Relaxed structures from a DFT study of one Mo atom on free-standing monolayer h-BN with a six-atom hole (one ring) whose 6 rim atoms each carry one H

They can include metastable forms and reference structures, such as a clean host or a free molecule. Learned potentials proposed many of the starting structures, and made any amorphous part.

A slab (B33H6MoN33), relaxed in r2SCAN+rVV10:
73
Lattice="14.9964 0 0 -7.4982 12.9873 0 0 0 14" pbc="T T F"
H 0.28 0.31 5.833
H 13.417 0.986 6.211
H 5.753 12.002 6.641
N 4.911 11.526 6.927
B 4.972 10.122 7.13
H -5.802 12.06 7.128
B 3.731 12.3 7.127
N 11.268 0.758 7.186
B 12.533 1.487 7.162
N 12.481 2.938 7.248
N 6.237 9.409 7.193
N 8.751 0.757 7.34
Mo -0.227 0.946 7.321
B 10.01 1.477 7.281
N 9.99 2.92 7.301
B 8.741 3.639 7.332
B 11.236 3.647 7.297
B -1.264 3.655 7.34
N 6.237 5.081 7.348
N 8.737 5.084 7.332
N 11.233 5.092 7.348
B 4.987 5.801 7.348
B 7.488 5.802 7.325
B 9.986 5.808 7.343
N 4.986 7.243 7.302
N 7.486 7.247 7.295
N 9.984 7.252 7.349
B 3.733 7.964 7.333
B 6.234 7.961 7.259
B 8.735 7.967 7.31
N 3.732 9.403 7.284
N 8.729 9.418 7.302
B -5.003 10.135 7.343
B 2.487 10.135 7.32
B 7.479 10.102 7.281
N -4.949 11.553 7.308
N 2.487 11.579 7.29
N 6.243 0.757 7.427
B 7.499 1.476 7.377
N -0.025 2.926 7.399
N 4.988 2.919 7.436
N 7.49 2.919 7.362
B 6.242 3.64 7.382
N -1.265 5.096 7.39
N 1.235 5.081 7.442
N 3.737 5.082 7.398
B -2.514 5.812 7.381
B -0.014 5.809 7.422
B 2.483 5.801 7.416
N 2.486 7.244 7.395
N -2.512 7.254 7.413
N -0.011 7.252 7.43
B -3.76 7.972 7.395
B -1.26 7.973 7.431
B 1.238 7.971 7.411
N -3.758 9.412 7.418
N -1.258 9.415 7.447
N 1.239 9.414 7.397
B -2.507 10.135 7.448
B -0.008 10.137 7.429
H 7.464 11.313 7.369
N -0.004 11.581 7.431
B -3.749 12.294 7.446
B 1.245 12.301 7.36
N 3.732 0.759 7.524
B 4.995 1.479 7.456
N 2.487 2.921 7.549
B 1.216 3.634 7.471
B 3.741 3.644 7.452
N -2.499 11.58 7.478
B -1.251 12.3 7.454
B 2.531 1.509 7.681
H 1.557 0.904 8.167

A slab (B33H6MoN33, net moment 4 μB), relaxed in r2SCAN+rVV10:
73
Lattice="14.9964 0 0 -7.4982 12.9873 0 0 0 14" pbc="T T F"
H 7.496 11.277 5.69
H -5.802 12.039 5.809
H 5.8 12.04 5.838
N 6.246 9.391 5.931
N 8.747 9.391 5.923
B -4.988 10.112 5.933
B 4.985 10.112 5.947
B 7.497 10.088 5.882
N -4.938 11.531 5.889
N 4.936 11.532 5.912
N 7.497 7.233 6.032
B 6.245 7.949 6.008
B 8.748 7.948 6.005
N -3.744 9.391 6.016
N 3.741 9.392 6.025
B -3.738 12.283 5.998
B 3.735 12.283 6.015
N 3.752 0.747 6.054
N 6.25 0.743 6.091
N 8.743 0.743 6.096
N 11.241 0.747 6.07
H 1.493 0.879 6.101
H 13.5 0.878 6.124
B 2.529 1.479 6.103
B 5.005 1.466 6.089
B 7.497 1.464 6.102
B 9.988 1.466 6.098
B 12.464 1.479 6.12
N 5.001 2.908 6.114
N 7.497 2.907 6.108
N 9.992 2.908 6.12
B 3.754 3.632 6.133
B 6.249 3.629 6.109
B 8.744 3.629 6.111
B 11.239 3.632 6.14
N 3.75 5.072 6.127
N 6.248 5.071 6.098
N 8.745 5.071 6.098
N 11.243 5.072 6.129
B -2.502 5.794 6.134
B 2.499 5.794 6.133
B 4.998 5.792 6.095
B 7.497 5.791 6.078
B 9.995 5.792 6.095
N -2.5 7.235 6.105
N -0.002 7.236 6.131
N 2.497 7.235 6.106
N 4.996 7.232 6.057
N 9.997 7.232 6.054
B -3.748 7.953 6.058
B -1.25 7.956 6.109
B 1.247 7.956 6.111
B 3.745 7.953 6.063
N -1.249 9.398 6.09
N 1.246 9.398 6.093
B -2.497 10.119 6.051
B -0.002 10.12 6.095
B 2.494 10.119 6.059
N -2.491 11.563 6.052
N -0.002 11.563 6.096
N 2.488 11.563 6.062
B -1.247 12.285 6.084
B 1.244 12.285 6.089
N 2.506 2.905 6.155
N 12.487 2.905 6.165
N -0.002 2.97 6.238
B -1.253 3.636 6.194
B 1.25 3.635 6.19
N -1.255 5.078 6.166
N 1.252 5.078 6.164
B -0.002 5.794 6.157
H -0.001 1.965 6.265
Mo 7.521 11.593 8.31

A slab (B33H6MoN33, net moment 2 μB), relaxed in r2SCAN+rVV10:
73
Lattice="14.9964 0 0 -7.4982 12.9873 0 0 0 14" pbc="T T F"
H 5.189 11.711 5.735
H 7.548 11.142 6.274
H -0.05 2.047 6.613
N 4.967 11.595 6.732
N -0.007 3.029 6.845
N 11.229 0.772 7.027
B -1.268 3.664 7.024
B 1.239 3.672 7.04
B 4.986 10.107 7.003
B 3.687 12.34 6.979
B 12.55 1.429 7.068
B 9.981 1.502 7.117
N 2.49 2.932 7.132
N 12.502 2.896 7.065
B 11.252 3.639 7.134
N 3.728 9.428 7.099
N 6.22 9.445 7.117
B 2.479 10.148 7.133
N 2.478 11.597 7.117
N 8.732 0.776 7.175
B 7.484 1.502 7.222
N 4.989 2.941 7.223
N 7.489 2.943 7.216
N 9.988 2.937 7.156
B 3.745 3.665 7.178
B 6.242 3.668 7.218
B 8.741 3.667 7.2
N -1.263 5.103 7.162
N 1.244 5.108 7.158
N 3.741 5.104 7.176
N 6.24 5.109 7.207
N 8.738 5.107 7.221
N 11.241 5.09 7.19
B -2.51 5.819 7.213
B -0.013 5.822 7.179
B 2.49 5.825 7.185
B 4.992 5.83 7.188
B 7.492 5.84 7.222
B 9.992 5.826 7.23
N -0.009 7.265 7.228
N 2.488 7.266 7.198
N 4.988 7.273 7.172
N 7.487 7.279 7.231
B 1.237 7.984 7.212
B 3.737 7.981 7.164
B 6.241 8.007 7.18
N 1.238 9.431 7.206
B 7.481 10.271 7.242
B 1.226 12.324 7.189
Mo 6.702 12.789 7.249
N 3.731 0.779 7.322
N 6.236 0.777 7.268
H 1.444 0.916 7.312
B 2.517 1.516 7.255
B 4.99 1.501 7.27
N -2.506 7.259 7.271
N 9.987 7.27 7.278
B -3.756 7.981 7.301
B -1.26 7.983 7.268
B 8.736 8.019 7.276
N -1.254 9.428 7.296
N 8.739 9.452 7.319
B -2.506 10.146 7.337
B -0.013 10.151 7.255
N -2.498 11.595 7.341
N -0.011 11.597 7.254
B -1.26 12.319 7.289
N -3.744 9.417 7.352
B -5.002 10.13 7.387
B -3.75 12.308 7.386
N -4.938 11.553 7.47
H -5.814 12.042 7.521
H 7.361 11.081 8.265

A slab (B33H6MoN33, net moment 2 μB), relaxed in r2SCAN+rVV10:
73
Lattice="14.9964 0 0 -7.4982 12.9873 0 0 0 14" pbc="T T F"
H 5.732 11.905 5.64
N 4.945 11.502 6.138
B 3.742 12.267 6.335
N 11.26 0.73 6.442
B 5.001 10.072 6.396
N 8.759 0.735 6.504
H 1.507 0.878 6.5
B 7.509 1.46 6.543
B 9.998 1.46 6.494
N 3.745 9.379 6.492
B 2.502 10.105 6.496
N 2.504 11.554 6.474
B 1.256 12.277 6.52
N 3.766 0.744 6.567
N 6.265 0.738 6.564
B 2.544 1.477 6.559
B 5.018 1.462 6.574
B 12.458 1.47 6.628
N 2.521 2.903 6.607
N 5.016 2.904 6.58
N 7.512 2.902 6.559
N 10.009 2.899 6.553
B 1.268 3.632 6.648
B 3.77 3.628 6.6
B 6.264 3.628 6.578
B 8.757 3.628 6.569
B 11.251 3.627 6.602
N 1.264 5.072 6.639
N 3.763 5.067 6.603
N 6.262 5.068 6.591
N 8.758 5.067 6.598
N 11.255 5.065 6.614
B -2.491 5.788 6.636
B 0.01 5.787 6.645
B 2.512 5.787 6.613
B 5.012 5.788 6.586
B 7.509 5.795 6.611
B 10.003 5.797 6.607
N -2.49 7.226 6.63
N 0.008 7.228 6.623
N 2.506 7.226 6.594
N 5.006 7.227 6.561
N 7.505 7.234 6.64
N 10.002 7.237 6.617
B -1.242 7.95 6.62
B 1.256 7.947 6.592
B 3.755 7.94 6.558
B -3.741 7.951 6.628
B 6.257 7.954 6.593
B 8.749 7.975 6.648
N -3.734 9.386 6.63
N -1.239 9.392 6.603
N 1.255 9.39 6.554
N 6.247 9.393 6.583
B -2.491 10.113 6.608
B 0.006 10.112 6.574
N -4.933 11.525 6.601
N -2.481 11.558 6.591
N 0.012 11.557 6.562
H -5.823 12.005 6.596
B -3.735 12.277 6.585
B -1.238 12.279 6.573
H 13.514 0.856 6.749
H 0.042 1.956 6.703
N 12.504 2.888 6.659
N 0.017 2.961 6.694
B -1.234 3.626 6.682
N -1.243 5.066 6.66
N 8.745 9.412 6.712
B -4.991 10.107 6.656
B 7.481 10.146 6.925
Mo 6.871 12.113 7.676
H 7.514 10.627 8.36

A slab (B33H6MoN33), relaxed in r2SCAN+rVV10:
73
Lattice="14.9964 0 0 -7.4982 12.9873 0 0 0 14" pbc="T T F"
H 7.376 12.585 5.832
H 13.364 0.874 6.213
H -0.01 2.007 6.629
N -0.018 2.972 6.922
B -1.277 3.607 7.124
B 1.229 3.622 7.125
H -5.837 11.981 7.119
N 11.205 0.711 7.248
B 12.488 1.39 7.161
N 2.48 2.882 7.184
N 12.487 2.85 7.184
B 3.732 3.609 7.249
N 3.718 0.72 7.291
N 6.22 0.716 7.343
N 8.716 0.714 7.347
B 4.977 1.44 7.3
B 7.472 1.436 7.337
B 9.969 1.434 7.295
B 2.5 1.46 7.269
N 4.976 2.882 7.284
N 7.475 2.88 7.322
N 9.975 2.877 7.295
B 6.229 3.603 7.313
B 8.728 3.598 7.322
B 11.235 3.581 7.276
N -1.274 5.045 7.29
N 3.729 5.049 7.293
N 6.227 5.046 7.334
N 8.726 5.042 7.349
N 11.229 5.031 7.334
N 1.232 5.055 7.282
B -0.024 5.767 7.321
B 2.479 5.773 7.329
B 4.978 5.769 7.337
N -4.97 11.497 7.298
B -3.77 12.253 7.334
B 3.712 12.255 7.342
Mo 6.577 12.71 7.322
H 1.443 0.868 7.359
B -2.522 5.759 7.358
B 7.478 5.763 7.369
B 9.98 5.756 7.368
N -2.522 7.201 7.43
N -0.023 7.208 7.4
N 2.479 7.213 7.394
N 4.977 7.211 7.39
N 7.475 7.209 7.423
N 9.975 7.203 7.417
B -3.769 7.922 7.449
B -1.273 7.926 7.431
B 1.225 7.93 7.414
B 3.727 7.937 7.413
B 6.224 7.927 7.443
B 8.726 7.923 7.445
N -1.274 9.37 7.45
N 1.224 9.372 7.435
N 3.727 9.378 7.443
B -5.012 10.088 7.437
B -2.522 10.091 7.446
B -0.026 10.093 7.435
B 2.472 10.095 7.425
N -2.521 11.536 7.414
N -0.029 11.536 7.415
N 2.463 11.535 7.394
N 4.963 11.548 7.4
B -1.275 12.258 7.393
B 1.219 12.259 7.383
N -3.768 9.362 7.472
N 6.223 9.374 7.543
N 8.718 9.377 7.515
B 4.97 10.118 7.47
B 7.468 10.042 7.675
H 7.504 11.185 8.168

A slab (B33H6MoN33), relaxed in r2SCAN+rVV10:
73
Lattice="14.9964 0 0 -7.4982 12.9873 0 0 0 14" pbc="T T F"
H 13.327 0.997 5.72
Mo 6.553 12.738 6.721
B 12.506 1.384 6.834
N 4.972 11.534 6.789
B 3.72 12.246 6.836
N 11.217 0.701 6.856
H 1.468 0.839 6.915
B 9.982 1.421 6.94
N 2.489 7.2 6.928
B 1.235 7.918 6.929
B 3.737 7.924 6.931
N 1.234 9.359 6.917
N 3.738 9.366 6.902
B 2.482 10.083 6.895
B 4.981 10.108 6.913
N 2.473 11.522 6.886
B 1.23 12.247 6.938
N 6.235 0.703 7.036
N 8.728 0.701 6.965
B 2.516 1.442 7.029
B 7.486 1.423 7.006
N 12.498 2.837 7.004
N 4.988 2.868 7.034
N 7.486 2.867 7.011
N 9.986 2.864 6.985
B 3.742 3.593 7.035
B 6.24 3.589 7.018
B 8.74 3.585 7.008
B 11.246 3.566 7.008
N -1.266 5.036 6.989
N 1.241 5.038 6.978
N 3.739 5.034 6.994
N 6.238 5.033 7.008
N 8.736 5.029 7.029
N 11.238 5.019 7.025
B -2.514 5.75 6.999
B 7.489 5.75 7.027
B 9.99 5.743 7.039
B -0.015 5.753 6.974
B 2.488 5.758 6.961
B 4.988 5.754 6.985
N -2.514 7.194 7.003
N -0.014 7.196 6.952
N 4.987 7.198 6.958
N 7.485 7.197 7.049
B -1.264 7.915 6.981
B 6.234 7.913 7.011
N -1.264 9.358 6.992
N 6.233 9.364 7.044
B -0.015 10.08 6.956
N -0.017 11.523 6.968
B -1.26 12.245 7.021
N 3.734 0.706 7.089
B 4.992 1.427 7.058
N 2.49 2.865 7.064
B -1.269 3.592 7.071
B 1.235 3.598 7.088
N 9.985 7.191 7.067
B -3.76 7.912 7.058
B 8.736 7.909 7.098
N -3.76 9.353 7.105
B -2.51 10.079 7.058
N -2.505 11.523 7.067
N -0.014 2.94 7.222
N 8.726 9.362 7.199
B 7.47 10.028 7.235
B -5.001 10.077 7.215
B -3.749 12.242 7.151
N -4.947 11.493 7.296
H -5.803 12.006 7.417
H -0.049 1.971 7.512
H 7.47 11.212 7.593
H 14.265 0.38 8.28

A slab (B33H6MoN33), relaxed in r2SCAN+rVV10:
73
Lattice="14.9964 0 0 -7.4982 12.9873 0 0 0 14" pbc="T T F"
H 0.282 0.314 5.833
H 13.418 0.978 6.219
H 5.751 11.992 6.631
N 4.91 11.515 6.915
B 4.969 10.11 7.113
H -5.803 12.049 7.082
B 3.729 12.287 7.118
N 11.267 0.746 7.186
B 12.532 1.475 7.169
B 6.232 7.948 7.237
N 6.235 9.396 7.17
N 8.749 0.745 7.326
Mo -0.226 0.933 7.327
B 10.008 1.464 7.277
N 7.488 2.907 7.349
N 9.988 2.908 7.301
N 12.479 2.925 7.264
B 8.739 3.627 7.324
B 11.234 3.635 7.304
N 6.235 5.069 7.334
N 8.734 5.071 7.318
B 4.984 5.789 7.339
B 7.486 5.789 7.307
B 9.984 5.796 7.33
N 4.984 7.23 7.288
N 7.484 7.234 7.27
N 9.982 7.24 7.324
B 3.731 7.951 7.322
B 8.733 7.955 7.28
N 3.73 9.39 7.269
N 8.727 9.405 7.266
B -5.005 10.123 7.303
B 2.485 10.122 7.305
B 7.477 10.089 7.253
N -4.951 11.541 7.265
N 2.485 11.566 7.276
B 1.243 12.289 7.342
N 6.241 0.745 7.403
B 4.993 1.467 7.436
B 7.496 1.464 7.36
N -0.027 2.913 7.42
N 4.986 2.907 7.425
B -1.266 3.642 7.36
B 6.239 3.627 7.369
N -1.267 5.084 7.406
N 3.735 5.069 7.398
N 11.231 5.079 7.35
B -2.516 5.8 7.384
B -0.016 5.796 7.433
B 2.481 5.789 7.421
N -2.514 7.242 7.4
N -0.013 7.239 7.429
N 2.484 7.231 7.393
B -3.762 7.959 7.37
B -1.263 7.96 7.418
B 1.236 7.959 7.405
N -3.76 9.4 7.381
N -1.26 9.403 7.421
N 1.237 9.401 7.382
B -2.509 10.123 7.414
B -0.01 10.124 7.407
H 7.463 11.299 7.353
N -2.501 11.567 7.442
N -0.007 11.568 7.406
B -3.751 12.282 7.41
B -1.254 12.288 7.425
N 3.73 0.746 7.501
B 1.214 3.622 7.486
B 3.739 3.631 7.45
N 1.233 5.068 7.457
N 2.485 2.908 7.554
B 2.53 1.494 7.674
H 1.56 0.886 8.167

A slab (B33H6MoN33, net moment 2 μB), relaxed in r2SCAN+rVV10:
73
Lattice="14.9964 0 0 -7.4982 12.9873 0 0 0 14" pbc="T T F"
H 14.267 0.419 6.145
H -0.034 1.992 6.244
H 5.747 12.018 6.155
N 4.909 11.506 6.41
N -0.012 2.977 6.483
N 2.498 2.895 6.633
B 1.242 3.628 6.612
B 6.238 7.928 6.628
N 6.238 9.374 6.585
B 4.974 10.094 6.552
N -4.955 11.518 6.646
H -5.822 12.02 6.552
B 3.721 12.268 6.616
N 3.746 0.734 6.692
N 6.245 0.726 6.71
N 8.741 0.724 6.694
N 11.246 0.723 6.73
H 1.483 0.875 6.73
B 7.496 1.446 6.697
B 9.996 1.444 6.703
B 2.527 1.471 6.681
B 5.002 1.451 6.692
N 4.995 2.892 6.679
N 7.493 2.889 6.69
N 9.992 2.887 6.72
B -1.266 3.625 6.672
B 3.75 3.618 6.666
B 6.247 3.611 6.681
B 8.745 3.607 6.698
B 11.244 3.604 6.721
N 1.245 5.065 6.729
N 3.744 5.057 6.689
N 6.243 5.052 6.67
N 8.742 5.051 6.686
N 11.24 5.051 6.714
B 2.493 5.779 6.729
B 4.993 5.774 6.675
B 7.493 5.769 6.668
B 9.993 5.769 6.698
N 2.49 7.219 6.75
N 4.989 7.214 6.663
N 7.49 7.213 6.651
N 9.99 7.213 6.701
B -3.757 7.937 6.743
B 3.738 7.936 6.702
B 8.741 7.928 6.669
N -3.757 9.377 6.744
N 3.732 9.374 6.68
N 8.734 9.374 6.671
B -5.003 10.099 6.689
B 2.484 10.102 6.709
B 7.485 10.06 6.658
H 7.476 11.263 6.737
N -2.503 11.548 6.748
N 2.476 11.544 6.701
B -3.75 12.268 6.697
B -1.256 12.27 6.742
B 1.236 12.269 6.725
N 12.493 2.881 6.763
N -1.262 5.066 6.752
B -2.51 5.779 6.755
B -0.01 5.781 6.753
N -2.51 7.22 6.775
N -0.01 7.222 6.782
B -1.26 7.941 6.785
B 1.239 7.941 6.767
N -1.26 9.383 6.784
N 1.237 9.382 6.76
B -2.508 10.104 6.761
B -0.011 10.104 6.771
N -0.012 11.547 6.758
B 12.486 1.442 6.983
Mo 14.221 0.389 7.855

A slab (B33H6MoN33), relaxed in r2SCAN+rVV10:
73
Lattice="14.9964 0 0 -7.4982 12.9873 0 0 0 14" pbc="T T F"
H 7.458 12.175 5.721
H 13.443 0.87 6.427
H -5.815 11.962 6.469
H -0.005 1.96 6.625
B 12.418 1.457 6.791
N 12.469 2.879 6.835
N -0.021 2.958 6.751
B -1.273 3.62 6.827
N -4.959 11.506 6.76
N 3.724 0.725 6.947
N 2.477 2.882 6.946
B 1.227 3.621 6.893
B 11.215 3.613 6.931
N -1.281 5.056 6.937
B -5.023 10.094 6.918
B -3.766 12.258 6.911
N 6.227 0.722 7.022
N 11.224 0.718 6.978
B 4.981 1.446 6.982
B 7.475 1.444 7.035
B 9.967 1.444 7.013
B 2.505 1.458 6.996
N 4.976 2.887 6.989
N 7.475 2.887 7.013
N 9.973 2.885 6.976
B 3.73 3.611 6.972
B 6.227 3.611 7.004
B 8.721 3.612 6.994
N 3.724 5.049 6.997
N 1.226 5.058 6.978
N 6.224 5.051 7.008
N 8.722 5.053 6.987
N 11.218 5.053 6.959
B -2.528 5.777 6.973
B -0.027 5.775 6.985
B 2.474 5.774 7.019
B 4.974 5.772 7.019
B 7.473 5.778 7.006
B 9.966 5.782 6.978
N -2.527 7.215 7.021
N -0.028 7.215 7.045
N 7.471 7.217 7.021
N 9.964 7.225 6.982
B -3.778 7.937 7.011
B -1.277 7.937 7.047
B 8.71 7.958 6.991
N -3.772 9.374 7.011
N 8.704 9.407 6.986
B -2.525 10.099 7.033
N -2.517 11.544 7.028
N 8.725 0.722 7.063
H 1.461 0.849 7.114
N 2.471 7.212 7.069
N 4.97 7.21 7.055
B 1.222 7.935 7.079
B 3.721 7.931 7.088
B 6.22 7.936 7.069
N -1.275 9.379 7.068
N 1.222 9.378 7.113
N 3.716 9.37 7.136
N 6.214 9.366 7.147
B -0.026 10.099 7.094
B 2.473 10.097 7.13
N -0.02 11.544 7.092
N 2.481 11.543 7.12
B 3.745 12.249 7.105
B -1.27 12.264 7.053
B 1.231 12.263 7.091
B 4.966 10.087 7.175
B 7.451 10.141 7.162
N 4.976 11.528 7.221
Mo 6.81 12.293 7.285
H 7.535 11.043 8.279

A slab (B33H6MoN33), relaxed in r2SCAN+rVV10:
73
Lattice="14.9964 0 0 -7.4982 12.9873 0 0 0 14" pbc="T T F"
H 1.562 0.851 5.835
H 5.76 12.019 5.989
N 4.916 11.506 6.197
B 2.536 1.474 6.288
B 4.978 10.095 6.332
N 3.735 0.725 6.446
N 11.269 0.725 6.444
N 2.489 2.887 6.388
B 1.217 3.6 6.443
B 6.237 7.931 6.44
N 3.734 9.372 6.427
N 6.242 9.38 6.382
B 2.487 10.102 6.439
B 7.485 10.071 6.444
H 7.483 11.286 6.423
N 2.482 11.545 6.439
B 3.729 12.27 6.362
N 6.244 0.724 6.485
N 8.751 0.725 6.458
B 4.998 1.447 6.477
B 7.499 1.444 6.478
B 10.01 1.445 6.463
N -0.026 2.891 6.497
N 4.99 2.887 6.469
N 7.491 2.887 6.486
N 9.989 2.888 6.499
B -1.266 3.62 6.529
B 3.743 3.612 6.456
B 6.243 3.608 6.481
B 8.742 3.607 6.495
B 11.237 3.612 6.519
N 1.236 5.046 6.463
N 3.738 5.05 6.478
N -1.264 5.062 6.495
N 6.239 5.05 6.482
N 8.737 5.052 6.496
N 11.234 5.058 6.496
B -2.513 5.778 6.493
B -0.013 5.774 6.479
B 2.484 5.768 6.469
B 4.989 5.771 6.475
B 7.489 5.77 6.486
B 9.987 5.775 6.495
N -2.511 7.22 6.481
N -0.01 7.217 6.477
N 2.487 7.211 6.471
N 4.988 7.213 6.455
N 7.487 7.216 6.475
N 9.985 7.219 6.496
B -3.758 7.938 6.489
B -1.26 7.939 6.479
B 1.238 7.937 6.47
B 3.735 7.932 6.456
B 8.737 7.934 6.496
N -3.756 9.378 6.497
N -1.257 9.381 6.478
N 1.239 9.379 6.462
N 8.731 9.385 6.519
B -2.505 10.101 6.488
B -0.009 10.103 6.47
N -2.499 11.546 6.476
N -0.008 11.546 6.469
B -3.748 12.26 6.522
B -1.253 12.267 6.472
B 1.241 12.269 6.461
Mo -0.233 0.919 6.623
B 12.533 1.444 6.597
N 12.479 2.901 6.571
B -5.001 10.1 6.562
N -4.946 11.516 6.654
H -5.805 12.016 6.821
H 13.326 0.902 7.618
H 0.166 0.348 8.165

A slab (B33H6MoN33), relaxed in r2SCAN+rVV10:
73
Lattice="14.9964 0 0 -7.4982 12.9873 0 0 0 14" pbc="T T F"
H 5.194 11.711 5.735
H 7.55 11.143 6.275
H -0.047 2.048 6.614
N 4.969 11.595 6.731
N -0.005 3.029 6.846
N 11.23 0.773 7.016
B -1.266 3.665 7.022
B 1.241 3.672 7.043
B 4.988 10.107 7.003
B 3.689 12.34 6.973
B 12.551 1.429 7.061
B 9.982 1.503 7.102
N 2.491 2.933 7.135
N 9.99 2.938 7.139
N 12.503 2.897 7.058
B 11.254 3.64 7.124
N 3.729 9.429 7.1
N 6.222 9.445 7.117
B 2.481 10.149 7.133
N 2.479 11.598 7.112
N 8.733 0.777 7.16
B 7.485 1.502 7.206
N 4.99 2.942 7.215
N 7.49 2.944 7.198
B 3.746 3.666 7.175
B 6.243 3.669 7.204
B 8.742 3.668 7.183
N -1.261 5.103 7.161
N 1.245 5.109 7.16
N 3.743 5.105 7.173
N 6.242 5.11 7.195
N 8.74 5.108 7.207
N 11.243 5.09 7.183
B -2.509 5.819 7.211
B -0.011 5.822 7.182
B 2.492 5.826 7.186
B 4.994 5.831 7.183
B 7.493 5.84 7.212
B 9.993 5.827 7.222
N -0.007 7.265 7.233
N 2.49 7.267 7.201
N 4.99 7.274 7.17
N 7.489 7.28 7.225
B 1.239 7.985 7.216
B 3.739 7.982 7.165
B 6.243 8.007 7.177
N 1.24 9.432 7.208
B 7.483 10.271 7.242
N -0.01 11.598 7.249
B 1.227 12.325 7.181
N 3.732 0.78 7.323
N 6.237 0.778 7.258
H 1.446 0.918 7.327
B 2.519 1.518 7.261
B 4.991 1.501 7.264
N -2.504 7.26 7.273
N 9.989 7.27 7.275
B -3.754 7.982 7.302
B -1.259 7.984 7.272
B 8.737 8.019 7.274
N -1.253 9.428 7.3
N 8.74 9.452 7.319
B -2.505 10.147 7.339
B -0.011 10.152 7.256
N -2.497 11.596 7.34
B -1.259 12.319 7.284
Mo 6.703 12.79 7.252
N -3.742 9.418 7.354
B -5 10.131 7.389
B -3.749 12.309 7.387
N -4.937 11.554 7.472
H -5.812 12.042 7.524
H 7.363 11.08 8.265

A slab (B33H6MoN33), relaxed in r2SCAN+rVV10:
73
Lattice="14.9964 0 0 -7.4982 12.9873 0 0 0 14" pbc="T T F"
H 7.388 12.595 5.834
H 13.368 0.879 6.215
H -0.006 2.009 6.631
N -0.014 2.975 6.919
B -1.273 3.612 7.119
B 1.233 3.626 7.119
H -5.833 11.989 7.128
N 11.209 0.715 7.246
B 12.492 1.395 7.161
N 2.484 2.887 7.18
N 12.491 2.855 7.181
B 3.736 3.613 7.243
N 3.722 0.725 7.289
N 6.224 0.721 7.334
N 8.72 0.719 7.34
B 4.981 1.444 7.294
B 7.476 1.441 7.33
B 9.972 1.439 7.291
B 2.504 1.466 7.27
N 4.98 2.887 7.278
N 7.479 2.885 7.316
N 9.979 2.882 7.292
B 6.233 3.608 7.307
B 8.732 3.603 7.318
B 11.239 3.586 7.271
N -1.271 5.05 7.279
N 8.73 5.047 7.344
N 11.233 5.036 7.325
N 1.236 5.059 7.273
N 3.733 5.054 7.287
N 6.231 5.051 7.329
B -2.518 5.764 7.346
B -0.02 5.772 7.309
B 2.483 5.778 7.32
B 4.982 5.774 7.332
N -4.967 11.503 7.302
B -3.766 12.258 7.332
B 3.716 12.26 7.339
Mo 6.581 12.715 7.322
H 1.448 0.874 7.367
B 7.482 5.768 7.363
B 9.984 5.761 7.359
N -2.518 7.207 7.414
N -0.02 7.213 7.385
N 2.483 7.218 7.385
N 4.981 7.216 7.384
N 7.479 7.214 7.417
N 9.979 7.208 7.407
B -3.765 7.927 7.436
B -1.269 7.931 7.415
B 1.229 7.935 7.401
B 3.731 7.942 7.406
B 6.228 7.932 7.438
B 8.73 7.928 7.438
N -1.27 9.375 7.432
N 1.228 9.377 7.422
N 3.73 9.383 7.436
B -5.009 10.093 7.433
B -2.518 10.096 7.432
B -0.022 10.098 7.42
B 2.476 10.1 7.417
N -2.517 11.541 7.403
N -0.025 11.541 7.402
N 2.467 11.54 7.388
N 4.967 11.552 7.397
B -1.271 12.263 7.382
B 1.223 12.264 7.375
N -3.765 9.367 7.46
N 6.227 9.379 7.539
N 8.721 9.382 7.51
B 4.974 10.122 7.466
B 7.472 10.046 7.672
H 7.511 11.189 8.166

A slab (B33H6MoN33), relaxed in r2SCAN+rVV10:
73
Lattice="14.9964 0 0 -7.4982 12.9873 0 0 0 14" pbc="T T F"
H 7.531 11.196 5.84
H -0.046 1.976 5.972
N -0.025 2.964 6.179
B -1.281 3.61 6.344
B 1.227 3.616 6.32
B 7.474 10.042 6.295
H 1.448 0.85 6.432
N 2.479 2.878 6.382
N 12.487 2.853 6.427
B 3.731 3.608 6.442
N 3.728 5.049 6.45
N -1.276 5.053 6.423
N 1.232 5.055 6.413
B -0.024 5.77 6.424
B 2.479 5.774 6.444
N 6.226 9.376 6.385
B 4.972 10.121 6.433
N 3.718 0.722 6.544
N 6.221 0.718 6.512
N 8.717 0.717 6.495
B 4.977 1.441 6.514
B 7.473 1.439 6.502
B 9.971 1.437 6.511
B 2.501 1.456 6.456
N 4.975 2.883 6.485
N 7.474 2.882 6.501
N 9.975 2.88 6.491
B 6.228 3.604 6.491
B 8.728 3.6 6.493
B 11.234 3.583 6.451
N 6.226 5.047 6.482
N 8.726 5.044 6.486
N 11.228 5.034 6.45
B -2.524 5.765 6.452
B 4.977 5.769 6.472
B 7.478 5.764 6.483
B 9.98 5.758 6.478
N -2.523 7.208 6.468
N -0.022 7.213 6.451
N 2.479 7.216 6.457
N 4.977 7.213 6.471
N 7.476 7.21 6.472
N 9.975 7.205 6.493
B -3.769 7.926 6.482
B -1.273 7.931 6.468
B 1.226 7.934 6.459
B 3.728 7.94 6.458
B 6.225 7.928 6.454
B 8.727 7.923 6.486
N -3.768 9.366 6.498
N -1.272 9.373 6.486
N 1.226 9.376 6.469
N 3.729 9.382 6.451
N 8.72 9.378 6.463
B -5.011 10.091 6.55
B -2.52 10.094 6.507
B -0.024 10.096 6.481
B 2.474 10.099 6.469
N -2.519 11.538 6.522
N -0.028 11.539 6.488
N 2.465 11.539 6.486
N 4.965 11.552 6.486
B -1.273 12.261 6.505
B 1.22 12.263 6.491
B 3.713 12.262 6.517
N 11.208 0.717 6.557
B 12.497 1.399 6.582
B -3.767 12.255 6.594
Mo 6.569 12.717 6.615
N -4.965 11.5 6.694
H -5.828 11.991 6.867
H 13.361 0.986 7.604
H 7.258 12.66 8.16
